Relaxed surfaces of Sr2Ir2Ge (C2/c)

Miller indices refer to the conventional cell with roughly a = 9.9 Å, b = 6.2 Å, c = 7.8 Å, beta = 100.8°. A slab's termination, or an adsorbate's site, needn't be the most stable one. Unless it was free, the lattice is the bulk crystal's, which may come from another functional.

A (11-1) slab (4 Ge, 8 Ir and 8 Sr atoms), relaxed in RPBE:
20
Lattice="5.897 0 0 1.3556 8.9284 0 0 0 23.3796" pbc="T T F"
Sr 2.863 5.54 7.645
Ge 1.692 0.001 8.185
Sr 4.676 1.334 8.161
Ir 1.944 2.436 8.565
Ir 4.711 7.495 9.32
Ir 1.389 7.478 9.439
Sr 5.909 4.588 9.961
Ir 3.056 3.667 10.459
Ge 3.113 6.176 10.801
Sr 1.48 0.952 11.178
Sr 5.772 7.976 12.201
Ge 4.139 2.752 12.579
Ir 4.197 5.261 12.92
Sr 1.343 4.34 13.419
Ir 5.864 1.45 13.941
Ir 2.541 1.434 14.06
Ir 5.308 6.492 14.814
Sr 2.577 7.594 15.219
Ge 5.561 8.927 15.194
Sr 4.39 3.389 15.735

A (11-1) slab with O added as an adsorbate (8 Ge, 16 Ir, 1 O and 16 Sr atoms), relaxed in RPBE with the first 20 atoms held:
41
Lattice="-4.5415 8.9284 0 -7.2526 -8.9284 0 0 0 23.3796" pbc="T T F"
Sr -4.39 -3.389 6.395
Sr -3.034 5.54 6.395
Ge -10.102 0.001 6.935
Ge -4.205 0.001 6.935
Sr -7.118 1.334 6.911
Sr -1.221 1.334 6.911
Ir -5.308 -6.492 7.315
Ir -3.953 2.436 7.315
Ir -8.438 -1.434 8.07
Ir -2.541 -1.434 8.07
Ir -5.864 -1.45 8.189
Ir -4.508 7.478 8.189
Sr -7.24 -4.34 8.711
Sr -5.885 4.588 8.711
Ir -8.738 3.667 9.209
Ir -2.841 3.667 9.209
Ge -10.036 -2.752 9.551
Ge -4.139 -2.752 9.551
Sr -10.314 0.952 9.928
Sr -4.417 0.952 9.928
Sr -1.478 -0.965 10.969
Sr -7.372 -0.948 10.959
Ge -7.646 2.76 11.351
Ge -1.837 2.78 11.444
Ir -9.02 -3.664 11.633
Ir -2.985 -3.667 11.622
Sr -5.871 -4.527 12.101
Sr -4.536 4.241 12.53
Ir -7.369 -7.479 12.719
Ir -3.439 1.344 12.747
Ir -6 1.408 12.681
Ir -9.334 1.429 12.751
Ir -8.03 -2.347 13.522
Ir -1.966 -2.417 13.561
Ge -7.641 0.044 13.928
Sr -10.676 -1.256 14.023
Ge -1.815 0.02 13.965
Sr -4.866 -1.817 14.241
Sr -7.902 3.571 14.542
O -5.422 -4.234 14.602
Sr -7.571 -5.182 14.828

A (11-1) slab with O added as an adsorbate (8 Ge, 16 Ir, 1 O and 16 Sr atoms), relaxed in RPBE with the first 20 atoms held:
41
Lattice="-4.5415 8.9284 0 -7.2526 -8.9284 0 0 0 23.3796" pbc="T T F"
Sr -4.39 -3.389 6.395
Sr -3.034 5.54 6.395
Ge -10.102 0.001 6.935
Ge -4.205 0.001 6.935
Sr -7.118 1.334 6.911
Sr -1.221 1.334 6.911
Ir -5.308 -6.492 7.315
Ir -3.953 2.436 7.315
Ir -8.438 -1.434 8.07
Ir -2.541 -1.434 8.07
Ir -5.864 -1.45 8.189
Ir -4.508 7.478 8.189
Sr -7.24 -4.34 8.711
Sr -5.885 4.588 8.711
Ir -8.738 3.667 9.209
Ir -2.841 3.667 9.209
Ge -10.036 -2.752 9.551
Ge -4.139 -2.752 9.551
Sr -10.314 0.952 9.928
Sr -4.417 0.952 9.928
Sr -7.352 -0.941 10.934
Sr -1.488 -0.971 10.971
Ge -7.646 2.736 11.318
Ge -1.813 2.788 11.406
Ir -3.019 -3.684 11.644
Ir -9.006 -3.606 11.65
Sr -5.886 -4.576 12.114
Sr -4.539 4.288 12.335
Ir -7.347 -7.51 12.694
Ir -5.969 1.408 12.677
Ir -9.309 1.437 12.798
Ir -3.395 1.385 12.797
Ir -7.83 -2.462 13.537
Ir -6.52 6.47 13.581
Ge -7.647 -0.021 13.91
Sr -10.632 -1.305 14.008
Ge -1.783 -0.013 13.976
Sr -4.799 -1.613 14.152
O -6.37 -3.672 14.415
Sr -7.594 3.391 14.458
Sr -8.192 -5.408 14.6

A (11-1) slab (8 Ge, 16 Ir and 16 Sr atoms), relaxed in RPBE with the first 20 atoms held:
40
Lattice="-4.5415 8.9284 0 -7.2526 -8.9284 0 0 0 23.3796" pbc="T T F"
Sr -4.39 -3.389 6.395
Sr -3.034 5.54 6.395
Ge -10.102 0.001 6.935
Ge -4.205 0.001 6.935
Sr -7.118 1.334 6.911
Sr -1.221 1.334 6.911
Ir -5.308 -6.492 7.315
Ir -3.953 2.436 7.315
Ir -8.438 -1.434 8.07
Ir -2.541 -1.434 8.07
Ir -5.864 -1.45 8.189
Ir -4.508 7.478 8.189
Sr -7.24 -4.34 8.711
Sr -5.885 4.588 8.711
Ir -8.738 3.667 9.209
Ir -2.841 3.667 9.209
Ge -10.036 -2.752 9.551
Ge -4.139 -2.752 9.551
Sr -10.314 0.952 9.928
Sr -4.417 0.952 9.928
Sr -7.374 -0.958 10.955
Sr -1.478 -0.959 10.955
Ge -7.656 2.749 11.328
Ge -1.759 2.748 11.328
Ir -8.959 -3.669 11.671
Ir -3.063 -3.669 11.672
Sr -5.914 -4.594 12.172
Sr -4.558 4.335 12.175
Ir -7.287 -7.485 12.69
Ir -5.933 1.445 12.694
Ir -9.254 1.426 12.809
Ir -3.358 1.429 12.811
Ir -7.848 -2.443 13.566
Ir -6.491 6.487 13.566
Ge -1.696 -0.004 13.948
Sr -10.578 -1.339 13.977
Sr -4.679 -1.339 13.974
Ge -7.593 -0.007 13.951
Sr -8.761 -5.547 14.487
Sr -7.414 3.382 14.486

A (11-1) slab with CO added as an adsorbate (1 C, 8 Ge, 16 Ir, 1 O and 16 Sr atoms), relaxed in RPBE with the first 20 atoms held:
42
Lattice="-4.5415 8.9284 0 -7.2526 -8.9284 0 0 0 23.3796" pbc="T T F"
Sr -4.39 -3.389 6.395
Sr -3.034 5.54 6.395
Ge -10.102 0.001 6.935
Ge -4.205 0.001 6.935
Sr -7.118 1.334 6.911
Sr -1.221 1.334 6.911
Ir -5.308 -6.492 7.315
Ir -3.953 2.436 7.315
Ir -8.438 -1.434 8.07
Ir -2.541 -1.434 8.07
Ir -5.864 -1.45 8.189
Ir -4.508 7.478 8.189
Sr -7.24 -4.34 8.711
Sr -5.885 4.588 8.711
Ir -8.738 3.667 9.209
Ir -2.841 3.667 9.209
Ge -10.036 -2.752 9.551
Ge -4.139 -2.752 9.551
Sr -10.314 0.952 9.928
Sr -4.417 0.952 9.928
Sr -7.369 -0.958 10.937
Sr -1.473 -0.947 10.943
Ge -7.653 2.765 11.346
Ge -1.785 2.8 11.332
Ir -3.07 -3.65 11.676
Ir -8.984 -3.568 11.745
Sr -5.934 -4.62 12.105
Sr -4.592 4.348 12.227
Ir -7.317 -7.467 12.652
Ir -5.975 1.444 12.738
Ir -9.284 1.42 12.805
Ir -3.395 1.462 12.804
Ir -6.481 6.534 13.546
Ir -7.751 -2.628 13.763
Ge -7.619 0.014 13.927
Ge -1.702 0.035 13.937
Sr -10.61 -1.328 13.984
Sr -4.636 -1.279 14.007
Sr -8.819 -5.623 14.535
Sr -7.648 3.507 14.519
C -6.497 -3.318 14.921
O -5.511 -3.925 15.35

A (11-1) slab with CO added as an adsorbate (1 C, 8 Ge, 16 Ir, 1 O and 16 Sr atoms), relaxed in RPBE with the first 20 atoms held:
42
Lattice="-4.5415 8.9284 0 -7.2526 -8.9284 0 0 0 23.3796" pbc="T T F"
Sr -4.39 -3.389 6.395
Sr -3.034 5.54 6.395
Ge -10.102 0.001 6.935
Ge -4.205 0.001 6.935
Sr -7.118 1.334 6.911
Sr -1.221 1.334 6.911
Ir -5.308 -6.492 7.315
Ir -3.953 2.436 7.315
Ir -8.438 -1.434 8.07
Ir -2.541 -1.434 8.07
Ir -5.864 -1.45 8.189
Ir -4.508 7.478 8.189
Sr -7.24 -4.34 8.711
Sr -5.885 4.588 8.711
Ir -8.738 3.667 9.209
Ir -2.841 3.667 9.209
Ge -10.036 -2.752 9.551
Ge -4.139 -2.752 9.551
Sr -10.314 0.952 9.928
Sr -4.417 0.952 9.928
Sr -7.316 -1.017 10.943
Sr -1.506 -1.04 10.959
Ge -7.563 2.781 11.284
Ge -1.778 2.785 11.331
Ir -8.971 -3.653 11.67
Ir -3.06 -3.67 11.684
Sr -5.902 -4.531 12.14
Sr -4.551 4.31 12.268
Ir -5.933 1.427 12.713
Ir -7.415 -7.487 12.765
Ir -9.053 1.386 12.819
Ir -3.324 1.399 12.823
Ir -7.864 -2.439 13.571
Ir -6.515 6.448 13.609
C -5.958 -6.789 13.865
Sr -4.654 -1.358 14.011
Sr -10.565 -1.328 13.979
Ge -7.474 -0.067 14.041
Ge -1.735 -0.057 14.048
Sr -8.568 -5.395 14.623
Sr -7.522 3.453 14.562
O -5.934 -5.886 14.794

A (11-1) slab with H added as an adsorbate (4 Ge, 1 H, 8 Ir and 8 Sr atoms), relaxed in RPBE with the first 11 atoms held:
21
Lattice="5.897 0 0 1.3556 8.9284 0 0 0 23.3796" pbc="T T F"
Sr 2.863 5.54 6.395
Ge 1.692 0.001 6.935
Sr 4.676 1.334 6.911
Ir 1.944 2.436 7.315
Ir 4.711 7.495 8.07
Ir 1.389 7.478 8.189
Sr 5.909 4.588 8.711
Ir 3.056 3.667 9.209
Ge 3.113 6.176 9.551
Sr 1.48 0.952 9.928
Sr 5.772 7.976 10.951
Ge 4.106 2.778 11.348
Ir 4.166 5.32 11.699
Sr 1.323 4.36 12.189
Ir 5.813 1.458 12.711
Ir 2.492 1.468 12.848
Ir 5.319 6.464 13.648
Ge 5.503 8.926 13.926
Sr 2.531 7.594 14.028
Sr 4.383 3.403 14.51
H 6.307 5.882 14.881

A (11-1) slab with H added as an adsorbate (4 Ge, 1 H, 8 Ir and 8 Sr atoms), relaxed in RPBE with the first 11 atoms held:
21
Lattice="5.897 0 0 1.3556 8.9284 0 0 0 23.3796" pbc="T T F"
Sr 2.863 5.54 6.395
Ge 1.692 0.001 6.935
Sr 4.676 1.334 6.911
Ir 1.944 2.436 7.315
Ir 4.711 7.495 8.07
Ir 1.389 7.478 8.189
Sr 5.909 4.588 8.711
Ir 3.056 3.667 9.209
Ge 3.113 6.176 9.551
Sr 1.48 0.952 9.928
Sr 5.772 7.976 10.951
Ge 4.185 2.783 11.284
Ir 4.203 5.274 11.676
Sr 1.353 4.332 12.154
Ir 5.774 1.452 12.719
Ir 2.677 1.429 12.84
Ir 5.321 6.471 13.575
H 1.25 1.627 13.835
Sr 2.601 7.564 13.926
Ge 5.599 8.874 14.027
Sr 4.385 3.465 14.515

A (11-1) slab with OH added as an adsorbate (4 Ge, 1 H, 8 Ir, 1 O and 8 Sr atoms), relaxed in RPBE with the first 11 atoms held:
22
Lattice="5.897 0 0 1.3556 8.9284 0 0 0 23.3796" pbc="T T F"
Sr 2.863 5.54 6.395
Ge 1.692 0.001 6.935
Sr 4.676 1.334 6.911
Ir 1.944 2.436 7.315
Ir 4.711 7.495 8.07
Ir 1.389 7.478 8.189
Sr 5.909 4.588 8.711
Ir 3.056 3.667 9.209
Ge 3.113 6.176 9.551
Sr 1.48 0.952 9.928
Sr 5.772 7.976 10.951
Ge 4.102 2.744 11.357
Ir 4.184 5.239 11.613
Sr 1.319 4.317 12.423
Ir 5.81 1.426 12.695
Ir 2.482 1.389 12.779
Ir 5.258 6.524 13.486
Ge 4.164 0.008 13.93
Sr 2.53 7.395 14.124
Sr 4.097 3.489 14.554
O 2.212 4.957 14.902
H 1.373 4.957 15.393

A (11-1) slab (4 Ge, 8 Ir and 8 Sr atoms), relaxed in r2SCAN:
20
Lattice="5.8052 0 0 1.3228 8.7779 0 0 0 23.2453" pbc="T T F"
Sr 2.793 5.47 7.619
Sr 4.6 1.322 8.103
Ge 1.659 0.008 8.165
Ir 1.91 2.406 8.538
Ir 4.616 7.377 9.293
Ir 1.353 7.36 9.412
Sr 5.807 4.506 9.919
Ir 3.007 3.605 10.415
Ge 3.046 6.079 10.753
Sr 1.454 0.925 11.117
Sr 5.674 7.852 12.128
Ge 4.082 2.699 12.493
Ir 4.121 5.173 12.83
Sr 1.321 4.272 13.326
Ir 5.775 1.418 13.833
Ir 2.512 1.401 13.952
Ir 5.218 6.372 14.707
Sr 2.528 7.456 15.142
Ge 5.469 8.77 15.081
Sr 4.335 3.308 15.626

A (11-1) slab with O added as an adsorbate (8 Ge, 16 Ir, 1 O and 16 Sr atoms), relaxed in r2SCAN with the first 20 atoms held:
41
Lattice="-4.4824 8.7779 0 -7.128 -8.7779 0 0 0 23.2453" pbc="T T F"
Sr -4.335 -3.308 6.369
Sr -3.012 5.47 6.369
Ge -9.951 0.008 6.915
Ge -4.146 0.008 6.915
Sr -7.01 1.322 6.853
Sr -1.205 1.322 6.853
Ir -5.218 -6.372 7.288
Ir -3.895 2.406 7.288
Ir -8.318 -1.401 8.043
Ir -2.512 -1.401 8.043
Ir -5.775 -1.418 8.162
Ir -4.452 7.36 8.162
Sr -7.126 -4.272 8.669
Sr -5.803 4.506 8.669
Ir -8.604 3.605 9.165
Ir -2.799 3.605 9.165
Ge -9.887 -2.699 9.503
Ge -4.082 -2.699 9.503
Sr -10.157 0.925 9.867
Sr -4.352 0.925 9.867
Sr -7.255 -0.926 10.892
Sr -1.461 -0.908 10.882
Ge -7.598 2.734 11.341
Ge -1.708 2.714 11.262
Ir -8.732 -3.596 11.531
Ir -3.077 -3.591 11.549
Sr -4.448 4.352 12
Sr -5.781 -4.6 12.424
Ir -7.213 -7.387 12.581
Ir -9.165 1.327 12.646
Ir -5.909 1.426 12.601
Ir -3.364 1.408 12.646
Ir -7.723 -2.372 13.449
Ir -2.07 -2.316 13.412
Ge -1.7 0.048 13.806
Sr -4.683 -1.255 13.917
Ge -7.571 0.027 13.854
Sr -10.565 -1.76 14.102
Sr -1.972 3.515 14.418
O -4.015 4.636 14.433
Sr -6.141 3.632 14.652

A (11-1) slab with O added as an adsorbate (8 Ge, 16 Ir, 1 O and 16 Sr atoms), relaxed in r2SCAN with the first 20 atoms held:
41
Lattice="-4.4824 8.7779 0 -7.128 -8.7779 0 0 0 23.2453" pbc="T T F"
Sr -4.335 -3.308 6.369
Sr -3.012 5.47 6.369
Ge -9.951 0.008 6.915
Ge -4.146 0.008 6.915
Sr -7.01 1.322 6.853
Sr -1.205 1.322 6.853
Ir -5.218 -6.372 7.288
Ir -3.895 2.406 7.288
Ir -8.318 -1.401 8.043
Ir -2.512 -1.401 8.043
Ir -5.775 -1.418 8.162
Ir -4.452 7.36 8.162
Sr -7.126 -4.272 8.669
Sr -5.803 4.506 8.669
Ir -8.604 3.605 9.165
Ir -2.799 3.605 9.165
Ge -9.887 -2.699 9.503
Ge -4.082 -2.699 9.503
Sr -10.157 0.925 9.867
Sr -4.352 0.925 9.867
Sr -7.24 -0.898 10.856
Sr -1.458 -0.929 10.893
Ge -7.512 2.693 11.234
Ge -1.773 2.743 11.315
Ir -2.957 -3.609 11.554
Ir -8.855 -3.534 11.566
Sr -5.783 -4.482 11.985
Sr -4.462 4.226 12.249
Ir -7.211 -7.379 12.583
Ir -5.869 1.393 12.576
Ir -9.148 1.417 12.693
Ir -3.327 1.367 12.691
Ir -7.674 -2.423 13.425
Ir -6.406 6.372 13.468
Ge -7.512 -0.017 13.795
Sr -10.449 -1.292 13.919
Ge -1.737 0.002 13.86
Sr -4.697 -1.574 14.036
O -6.187 -3.627 14.262
Sr -7.526 3.362 14.341
Sr -7.974 -5.328 14.491

A (11-1) slab (8 Ge, 16 Ir and 16 Sr atoms), relaxed in r2SCAN with the first 20 atoms held:
40
Lattice="-4.4824 8.7779 0 -7.128 -8.7779 0 0 0 23.2453" pbc="T T F"
Sr -4.335 -3.308 6.369
Sr -3.012 5.47 6.369
Ge -9.951 0.008 6.915
Ge -4.146 0.008 6.915
Sr -7.01 1.322 6.853
Sr -1.205 1.322 6.853
Ir -5.218 -6.372 7.288
Ir -3.895 2.406 7.288
Ir -8.318 -1.401 8.043
Ir -2.512 -1.401 8.043
Ir -5.775 -1.418 8.162
Ir -4.452 7.36 8.162
Sr -7.126 -4.272 8.669
Sr -5.803 4.506 8.669
Ir -8.604 3.605 9.165
Ir -2.799 3.605 9.165
Ge -9.887 -2.699 9.503
Ge -4.082 -2.699 9.503
Sr -10.157 0.925 9.867
Sr -4.352 0.925 9.867
Sr -7.259 -0.922 10.881
Sr -1.448 -0.925 10.88
Ge -7.524 2.697 11.243
Ge -1.715 2.697 11.241
Ir -8.81 -3.606 11.579
Ir -3.002 -3.606 11.577
Sr -5.801 -4.506 12.079
Sr -4.477 4.273 12.068
Ir -7.151 -7.36 12.587
Ir -5.828 1.42 12.584
Ir -9.09 1.397 12.702
Ir -3.284 1.397 12.701
Ir -7.714 -2.404 13.456
Ir -6.385 6.368 13.454
Ge -7.459 -0.006 13.836
Ge -1.653 -0.01 13.835
Sr -10.401 -1.326 13.901
Sr -4.594 -1.326 13.89
Sr -8.601 -5.471 14.376
Sr -7.244 3.315 14.378

A (11-1) slab with CO added as an adsorbate (1 C, 8 Ge, 16 Ir, 1 O and 16 Sr atoms), relaxed in r2SCAN with the first 20 atoms held:
42
Lattice="-4.4824 8.7779 0 -7.128 -8.7779 0 0 0 23.2453" pbc="T T F"
Sr -4.335 -3.308 6.369
Sr -3.012 5.47 6.369
Ge -9.951 0.008 6.915
Ge -4.146 0.008 6.915
Sr -7.01 1.322 6.853
Sr -1.205 1.322 6.853
Ir -5.218 -6.372 7.288
Ir -3.895 2.406 7.288
Ir -8.318 -1.401 8.043
Ir -2.512 -1.401 8.043
Ir -5.775 -1.418 8.162
Ir -4.452 7.36 8.162
Sr -7.126 -4.272 8.669
Sr -5.803 4.506 8.669
Ir -8.604 3.605 9.165
Ir -2.799 3.605 9.165
Ge -9.887 -2.699 9.503
Ge -4.082 -2.699 9.503
Sr -10.157 0.925 9.867
Sr -4.352 0.925 9.867
Sr -7.194 -0.99 10.867
Sr -1.479 -1.009 10.89
Ge -7.425 2.729 11.192
Ge -1.744 2.73 11.244
Ir -8.831 -3.591 11.58
Ir -3.006 -3.606 11.598
Sr -5.801 -4.439 12.044
Sr -4.478 4.24 12.211
Ir -5.835 1.398 12.607
Ir -7.294 -7.365 12.659
Ir -8.882 1.343 12.689
Ir -3.256 1.37 12.719
Ir -7.744 -2.4 13.464
Ir -6.42 6.333 13.508
C -5.828 -6.668 13.705
Sr -10.399 -1.298 13.914
Sr -4.576 -1.346 13.931
Ge -7.341 -0.068 13.928
Ge -1.703 -0.057 13.941
Sr -7.47 3.379 14.449
Sr -8.361 -5.309 14.524
O -5.773 -5.708 14.575

A (11-1) slab with CO added as an adsorbate (1 C, 8 Ge, 16 Ir, 1 O and 16 Sr atoms), relaxed in r2SCAN with the first 20 atoms held:
42
Lattice="-4.4824 8.7779 0 -7.128 -8.7779 0 0 0 23.2453" pbc="T T F"
Sr -4.335 -3.308 6.369
Sr -3.012 5.47 6.369
Ge -9.951 0.008 6.915
Ge -4.146 0.008 6.915
Sr -7.01 1.322 6.853
Sr -1.205 1.322 6.853
Ir -5.218 -6.372 7.288
Ir -3.895 2.406 7.288
Ir -8.318 -1.401 8.043
Ir -2.512 -1.401 8.043
Ir -5.775 -1.418 8.162
Ir -4.452 7.36 8.162
Sr -7.126 -4.272 8.669
Sr -5.803 4.506 8.669
Ir -8.604 3.605 9.165
Ir -2.799 3.605 9.165
Ge -9.887 -2.699 9.503
Ge -4.082 -2.699 9.503
Sr -10.157 0.925 9.867
Sr -4.352 0.925 9.867
Sr -7.254 -0.924 10.863
Sr -1.444 -0.905 10.867
Ge -1.754 2.747 11.249
Ge -7.521 2.714 11.259
Ir -3.002 -3.584 11.571
Ir -8.843 -3.517 11.643
Sr -5.814 -4.534 12.049
Sr -4.52 4.285 12.146
Ir -7.19 -7.34 12.545
Ir -5.887 1.412 12.637
Ir -9.13 1.387 12.689
Ir -3.343 1.434 12.697
Ir -6.385 6.426 13.431
Ir -7.67 -2.58 13.643
Ge -7.502 0.002 13.805
Ge -1.683 0.038 13.821
Sr -10.47 -1.296 13.932
Sr -4.56 -1.284 13.94
Sr -8.664 -5.551 14.433
Sr -7.569 3.463 14.401
C -6.365 -3.327 14.666
O -5.3 -3.936 14.849

A (11-1) slab with CO added as an adsorbate (1 C, 8 Ge, 16 Ir, 1 O and 16 Sr atoms), relaxed in r2SCAN with the first 20 atoms held:
42
Lattice="-4.4824 8.7779 0 -7.128 -8.7779 0 0 0 23.2453" pbc="T T F"
Sr -4.335 -3.308 6.369
Sr -3.012 5.47 6.369
Ge -9.951 0.008 6.915
Ge -4.146 0.008 6.915
Sr -7.01 1.322 6.853
Sr -1.205 1.322 6.853
Ir -5.218 -6.372 7.288
Ir -3.895 2.406 7.288
Ir -8.318 -1.401 8.043
Ir -2.512 -1.401 8.043
Ir -5.775 -1.418 8.162
Ir -4.452 7.36 8.162
Sr -7.126 -4.272 8.669
Sr -5.803 4.506 8.669
Ir -8.604 3.605 9.165
Ir -2.799 3.605 9.165
Ge -9.887 -2.699 9.503
Ge -4.082 -2.699 9.503
Sr -10.157 0.925 9.867
Sr -4.352 0.925 9.867
Sr -1.454 -0.902 10.827
Sr -7.263 -0.923 10.875
Ge -7.555 2.747 11.267
Ge -1.732 2.718 11.257
Ir -8.842 -3.59 11.594
Ir -3.024 -3.512 11.63
Sr -5.818 -4.481 12.114
Sr -4.518 4.253 12.057
Ir -7.186 -7.357 12.608
Ir -5.872 1.419 12.559
Ir -9.128 1.418 12.699
Ir -3.331 1.413 12.718
Ir -7.749 -2.391 13.464
Ir -6.364 6.251 13.621
Ge -7.502 -0.002 13.828
Ge -1.691 0.03 13.79
Sr -10.425 -1.309 13.922
Sr -4.647 -1.303 13.923
Sr -8.632 -5.454 14.408
Sr -7.261 3.166 14.517
C -5.736 5.503 15.168
O -5.598 4.675 16.036

A (11-1) slab with C added as an adsorbate (1 C, 8 Ge, 16 Ir and 16 Sr atoms), relaxed in r2SCAN with the first 20 atoms held:
41
Lattice="-4.4824 8.7779 0 -7.128 -8.7779 0 0 0 23.2453" pbc="T T F"
Sr -4.335 -3.308 6.369
Sr -3.012 5.47 6.369
Ge -9.951 0.008 6.915
Ge -4.146 0.008 6.915
Sr -7.01 1.322 6.853
Sr -1.205 1.322 6.853
Ir -5.218 -6.372 7.288
Ir -3.895 2.406 7.288
Ir -8.318 -1.401 8.043
Ir -2.512 -1.401 8.043
Ir -5.775 -1.418 8.162
Ir -4.452 7.36 8.162
Sr -7.126 -4.272 8.669
Sr -5.803 4.506 8.669
Ir -8.604 3.605 9.165
Ir -2.799 3.605 9.165
Ge -9.887 -2.699 9.503
Ge -4.082 -2.699 9.503
Sr -10.157 0.925 9.867
Sr -4.352 0.925 9.867
Sr -7.227 -0.96 10.87
Sr -1.467 -0.984 10.881
Ge -7.455 2.708 11.202
Ge -1.775 2.72 11.243
Ir -8.806 -3.601 11.583
Ir -3.004 -3.617 11.582
Sr -5.799 -4.449 12.054
Sr -4.471 4.281 12.125
Ir -5.833 1.415 12.624
Ir -7.308 -7.377 12.653
Ir -3.28 1.399 12.746
Ir -8.933 1.398 12.773
Ir -7.721 -2.424 13.471
Ir -6.41 6.324 13.481
C -5.915 -6.665 13.704
Sr -4.587 -1.369 13.93
Sr -10.393 -1.291 13.928
Ge -7.353 -0.071 13.91
Ge -1.735 -0.079 13.912
Sr -7.244 3.364 14.438
Sr -8.513 -5.357 14.462

A (11-1) slab with C added as an adsorbate (1 C, 8 Ge, 16 Ir and 16 Sr atoms), relaxed in r2SCAN with the first 20 atoms held:
41
Lattice="-4.4824 8.7779 0 -7.128 -8.7779 0 0 0 23.2453" pbc="T T F"
Sr -4.335 -3.308 6.369
Sr -3.012 5.47 6.369
Ge -9.951 0.008 6.915
Ge -4.146 0.008 6.915
Sr -7.01 1.322 6.853
Sr -1.205 1.322 6.853
Ir -5.218 -6.372 7.288
Ir -3.895 2.406 7.288
Ir -8.318 -1.401 8.043
Ir -2.512 -1.401 8.043
Ir -5.775 -1.418 8.162
Ir -4.452 7.36 8.162
Sr -7.126 -4.272 8.669
Sr -5.803 4.506 8.669
Ir -8.604 3.605 9.165
Ir -2.799 3.605 9.165
Ge -9.887 -2.699 9.503
Ge -4.082 -2.699 9.503
Sr -10.157 0.925 9.867
Sr -4.352 0.925 9.867
Sr -7.254 -0.889 10.847
Sr -1.441 -0.935 10.879
Ge -7.523 2.709 11.253
Ge -1.764 2.737 11.279
Ir -3.002 -3.597 11.572
Ir -8.847 -3.539 11.602
Sr -5.82 -4.539 12.011
Sr -4.512 4.271 12.176
Ir -7.204 -7.384 12.548
Ir -5.885 1.411 12.634
Ir -9.148 1.38 12.676
Ir -3.338 1.414 12.705
Ir -1.945 -2.382 13.464
Ir -7.715 -2.488 13.599
Ge -7.526 0.019 13.823
Ge -1.72 0.013 13.838
Sr -10.524 -1.293 13.948
Sr -4.612 -1.33 13.982
Sr -8.495 -5.54 14.444
C -6.474 -3.402 14.443
Sr -7.516 3.373 14.374
